Relaxed structures: R-3m RbDyS2(10-14) on Pn-3m Cu2O(110)

2 cells of RbDyS2(10-14) on 3 of Cu2O(110), with [1-210] along [001]; the film is strained by +4.9% and +0.8% in the plane and −0.8% along its normal. The learned potential PET-MAD placed the film on the substrate, for up to three pairs of terminations. DFT then relaxed up to 6 Å on each side of the interface, with the rest of the substrate held and the rest of the film rigid, and the same atoms of each slab alone.

The interface (96 Cu, 14 Dy, 48 O, 14 Rb and 28 S atoms), relaxed in r2SCAN+rVV10:
200
Lattice="4.2398 0 0 0 17.9879 0 0 0 56" pbc="T T F"
Cu 1.817 3.002 6.709
Cu 1.817 8.998 6.709
Cu 1.817 14.994 6.709
O 2.245 0.005 7.391
O 0.049 3.002 7.362
O 2.245 6.001 7.391
O 0.049 8.998 7.362
O 2.245 11.997 7.391
O 0.049 14.994 7.362
Cu 3.363 1.411 7.52
Cu 3.365 4.595 7.524
Cu 3.363 7.407 7.52
Cu 3.365 10.591 7.524
Cu 3.363 13.403 7.52
Cu 3.365 16.587 7.524
Cu 1.143 0.005 8.838
Cu 1.143 6.001 8.838
Cu 1.143 11.997 8.838
Cu 0.923 2.997 9.025
Cu 0.923 8.993 9.025
Cu 0.923 14.989 9.025
O 0.05 0.005 10.338
O 0.05 6.001 10.338
O 0.05 11.997 10.338
Cu 3.24 1.518 10.381
O 2.153 3.004 10.405
Cu 3.244 4.486 10.376
Cu 3.24 7.514 10.381
O 2.153 9 10.405
Cu 3.244 10.482 10.376
Cu 3.24 13.51 10.381
O 2.153 14.996 10.405
Cu 3.244 16.478 10.376
Cu 1.06 0 11.86
Cu 1.06 2.998 11.86
Cu 1.06 5.996 11.86
Cu 1.06 8.994 11.86
Cu 1.06 11.992 11.86
Cu 1.06 14.99 11.86
O 2.12 0 13.359
Cu 3.18 1.499 13.359
O 0 2.998 13.359
Cu 3.18 4.497 13.359
O 2.12 5.996 13.359
Cu 3.18 7.495 13.359
O 0 8.994 13.359
Cu 3.18 10.493 13.359
O 2.12 11.992 13.359
Cu 3.18 13.491 13.359
O 0 14.99 13.359
Cu 3.18 16.489 13.359
Cu 1.06 0 14.858
Cu 1.06 2.998 14.858
Cu 1.06 5.996 14.858
Cu 1.06 8.994 14.858
Cu 1.06 11.992 14.858
Cu 1.06 14.99 14.858
O 0 0 16.357
Cu 3.18 1.499 16.357
O 2.12 2.998 16.357
Cu 3.18 4.497 16.357
O 0 5.996 16.357
Cu 3.18 7.495 16.357
O 2.12 8.994 16.357
Cu 3.18 10.493 16.357
O 0 11.992 16.357
Cu 3.18 13.491 16.357
O 2.12 14.99 16.357
Cu 3.18 16.489 16.357
Cu 1.06 0 17.856
Cu 1.06 2.998 17.856
Cu 1.06 5.996 17.856
Cu 1.06 8.994 17.856
Cu 1.06 11.992 17.856
Cu 1.06 14.99 17.856
O 2.12 0 19.355
Cu 3.18 1.499 19.355
O 0 2.998 19.355
Cu 3.18 4.497 19.355
O 2.12 5.996 19.355
Cu 3.18 7.495 19.355
O 0 8.994 19.355
Cu 3.18 10.493 19.355
O 2.12 11.992 19.355
Cu 3.18 13.491 19.355
O 0 14.99 19.355
Cu 3.18 16.489 19.355
Cu 1.06 0 20.854
Cu 1.06 2.998 20.854
Cu 1.06 5.996 20.854
Cu 1.06 8.994 20.854
Cu 1.06 11.992 20.854
Cu 1.06 14.99 20.854
O 0 0 22.353
Cu 3.18 1.499 22.353
O 2.12 2.998 22.353
Cu 3.18 4.497 22.353
O 0 5.996 22.353
Cu 3.18 7.495 22.353
O 2.12 8.994 22.353
Cu 3.18 10.493 22.353
O 0 11.992 22.353
Cu 3.18 13.491 22.353
O 2.12 14.99 22.353
Cu 3.18 16.489 22.353
Cu 1.06 0 23.852
Cu 1.06 2.998 23.852
Cu 1.06 5.996 23.852
Cu 1.06 8.994 23.852
Cu 1.06 11.992 23.852
Cu 1.06 14.99 23.852
Cu 3.252 4.507 25.206
O 2.285 6.079 25.205
O 2.257 11.89 25.23
Cu 3.19 13.478 25.189
Cu 3.118 1.509 25.343
O 4.239 2.961 25.341
Cu 3.37 7.558 25.323
Cu 3.363 10.43 25.34
O 4.147 15.043 25.27
Cu 3.071 16.529 25.299
O 2.017 0.04 25.405
O 0.258 8.999 25.536
Cu 1.074 6.014 26.589
Cu 1.066 11.984 26.625
Cu 0.798 0.035 26.799
Cu 0.814 14.976 26.873
Cu 0.924 2.968 26.951
Cu 1.126 9.05 27.198
O 3.958 5.971 27.819
Cu 2.933 4.436 27.883
O 4.026 12.103 27.931
Cu 2.88 13.554 27.882
Cu 2.911 7.496 28.082
Cu 2.979 10.587 28.138
Cu 2.717 16.426 28.118
O 3.793 17.944 28.164
Cu 2.846 1.53 28.252
O 1.764 14.891 28.425
O 1.905 3.061 28.489
O 2.179 9.062 28.799
Cu 0.652 6.596 29.295
Cu 0.693 11.496 29.434
Cu 0.587 17.017 29.432
Rb 2.872 4.307 31.032
Dy 2.929 9.027 31.007
Rb 2.931 13.756 31.049
S 0.894 7.235 31.278
S 0.92 10.914 31.445
S 0.851 16.288 31.406
Dy 2.926 0.13 31.513
S 0.795 1.875 31.583
S 2.954 9.129 33.881
S 2.929 0.119 34.144
Dy 0.833 10.915 34.234
Dy 0.807 1.979 34.276
Rb 0.816 6.425 34.285
Rb 0.816 15.39 34.347
S 2.949 12.762 34.45
S 2.928 3.798 34.469
S 0.82 1.883 36.987
S 0.82 10.877 36.987
Dy 2.939 3.741 37.207
Rb 2.939 8.24 37.21
Dy 2.939 12.735 37.207
Rb 2.939 17.234 37.21
S 0.818 5.601 37.431
S 0.818 14.595 37.431
S 2.94 3.727 39.947
S 2.94 12.721 39.947
Rb 0.819 1.09 40.17
Dy 0.819 5.585 40.167
Rb 0.819 10.084 40.17
Dy 0.819 14.579 40.167
S 2.938 7.445 40.391
S 2.938 16.439 40.391
S 0.82 5.571 42.907
S 0.82 14.565 42.907
Rb 2.939 2.933 43.13
Dy 2.939 7.428 43.126
Rb 2.939 11.927 43.13
Dy 2.939 16.422 43.126
S 0.818 0.294 43.351
S 0.818 9.288 43.351
S 2.939 7.405 45.9
S 2.939 16.399 45.9
Dy 0.818 0.227 46.11
Rb 0.82 4.807 46.11
Dy 0.818 9.22 46.11
Rb 0.82 13.801 46.11
S 2.936 2.112 46.217
S 2.936 11.106 46.217
S 0.819 0.338 48.846
Dy 2.935 2.236 48.832
S 0.819 9.332 48.846
Dy 2.935 11.23 48.832
S 0.818 3.917 49.248
S 0.818 12.911 49.248
Rb 2.942 6.675 49.279
Rb 2.942 15.669 49.279

The strained slab of R-3m RbDyS2(10-14) alone (14 Dy, 14 Rb and 28 S atoms), relaxed in r2SCAN+rVV10:
56
Lattice="4.2398 0 0 0 17.9879 0 0 0 32" pbc="T T F"
Rb 2.946 4.535 6.895
S 0.825 7.3 6.947
Rb 2.946 13.529 6.895
S 0.825 16.294 6.947
S 0.825 1.877 7.334
S 0.825 10.871 7.334
Dy 2.944 8.983 7.356
Dy 2.944 17.977 7.356
S 2.944 0.107 9.957
S 2.944 9.101 9.957
Dy 0.825 1.988 10.065
Rb 0.825 6.4 10.071
Dy 0.825 10.982 10.065
Rb 0.825 15.394 10.071
S 2.945 3.794 10.27
S 2.945 12.788 10.27
S 0.826 1.917 12.819
S 0.826 10.91 12.819
Dy 2.945 3.774 13.038
Rb 2.945 8.273 13.041
Dy 2.945 12.768 13.038
Rb 2.945 17.267 13.041
S 0.824 5.634 13.262
S 0.824 14.628 13.262
S 2.946 3.76 15.778
S 2.946 12.754 15.778
Rb 0.825 1.123 16.001
Dy 0.825 5.618 15.998
Rb 0.825 10.117 16.001
Dy 0.825 14.612 15.998
S 2.944 7.478 16.222
S 2.944 16.472 16.222
S 0.826 5.604 18.738
S 0.826 14.598 18.738
Rb 2.945 2.967 18.961
Dy 2.945 7.462 18.957
Rb 2.945 11.96 18.961
Dy 2.945 16.456 18.957
S 0.824 0.328 19.182
S 0.824 9.321 19.182
S 2.945 7.438 21.731
S 2.945 16.432 21.731
Dy 0.824 0.26 21.941
Rb 0.826 4.84 21.941
Dy 0.824 9.254 21.941
Rb 0.826 13.834 21.941
S 2.942 2.146 22.048
S 2.942 11.139 22.048
S 0.825 0.371 24.677
Dy 2.941 2.269 24.663
S 0.825 9.365 24.677
Dy 2.941 11.263 24.663
S 0.823 3.95 25.079
Rb 2.947 6.708 25.11
S 0.823 12.944 25.079
Rb 2.947 15.702 25.11
